Relaxed structures: R-3m RbHoSe2(0001) on R-3m NaInSe2(01-12)

2 cells of RbHoSe2(0001) on 1 of NaInSe2(01-12), with [11-20] along [2-1-10]; the film is strained by +0.5% and −4.7% in the plane and +1.2% along its normal. The learned potential PET-MAD placed the film on the substrate, for up to three pairs of terminations. DFT then relaxed up to 6 Å on each side of the interface, with the rest of the substrate held and the rest of the film rigid, and the same atoms of each slab alone.

The interface (6 Ho, 7 In, 7 Na, 6 Rb and 26 Se atoms), relaxed in r2SCAN+rVV10:
52
Lattice="3.9795 0 0 0 7.27 0 0 0 64" pbc="T T F"
Se 0.026 5.424 7.357
In 2.011 4.713 8.92
Na 0.008 0.602 8.965
Se 3.974 3.268 10.4
Se 1.995 6.663 10.764
Na 1.991 1.908 12.203
In 0.002 5.431 12.23
Se 1.99 4.356 13.799
Se 0 0.382 13.912
Na 0 2.913 15.49
In 1.99 6.548 15.49
Se 0 5.445 17.069
Se 1.99 1.471 17.181
In 0 0.367 18.76
Na 1.99 4.003 18.76
Se 1.99 6.534 20.338
Se 0 2.56 20.451
In 1.99 1.457 22.029
Na 0 5.092 22.029
Se 0 0.353 23.608
Se 1.99 3.65 23.721
In 3.977 2.55 25.272
Na 1.986 6.108 25.308
Se 1.984 1.347 26.817
Se 3.976 4.782 27.183
Na 3.973 0.14 28.597
In 1.975 3.35 28.565
Se 3.961 2.621 30.175
Rb 1.95 3.025 33.112
Se 1.942 5.411 35.337
Se 3.934 1.758 35.352
Ho 1.943 0.506 36.9
Ho 3.932 4.171 36.917
Se 1.943 2.912 38.514
Se 3.933 6.558 38.518
Rb 3.932 1.644 40.921
Rb 1.942 5.279 40.921
Se 1.942 0.446 43.323
Se 3.932 4.081 43.323
Ho 1.942 2.857 44.918
Ho 3.932 6.492 44.918
Se 3.932 1.63 46.513
Se 1.942 5.265 46.513
Rb 1.942 0.433 48.913
Rb 3.932 4.068 48.913
Se 1.942 2.869 51.314
Se 3.932 6.504 51.314
Ho 3.931 1.61 52.924
Ho 1.941 5.28 52.937
Se 1.945 0.375 54.531
Se 3.932 4.039 54.534
Rb 1.944 2.741 56.668

The strained slab of R-3m RbHoSe2(0001) alone (6 Ho, 6 Rb and 12 Se atoms), relaxed in r2SCAN+rVV10:
24
Lattice="3.9795 0 0 0 7.27 0 0 0 38.4" pbc="T T F"
Rb 1.935 3.05 7.545
Se 3.924 1.754 9.622
Se 1.934 5.425 9.618
Ho 1.934 0.506 11.198
Ho 3.924 4.186 11.213
Se 1.935 2.915 12.782
Se 3.924 6.566 12.794
Rb 3.924 1.651 15.201
Rb 1.935 5.286 15.201
Se 1.935 0.453 17.602
Se 3.924 4.088 17.602
Ho 1.935 2.864 19.198
Ho 3.925 6.499 19.198
Se 3.925 1.637 20.792
Se 1.935 5.272 20.792
Rb 1.935 0.44 23.192
Rb 3.924 4.075 23.192
Se 1.935 2.876 25.594
Se 3.924 6.511 25.594
Ho 3.923 1.617 27.203
Ho 1.934 5.287 27.216
Se 1.938 0.382 28.81
Se 3.925 4.046 28.813
Rb 1.937 2.748 30.948
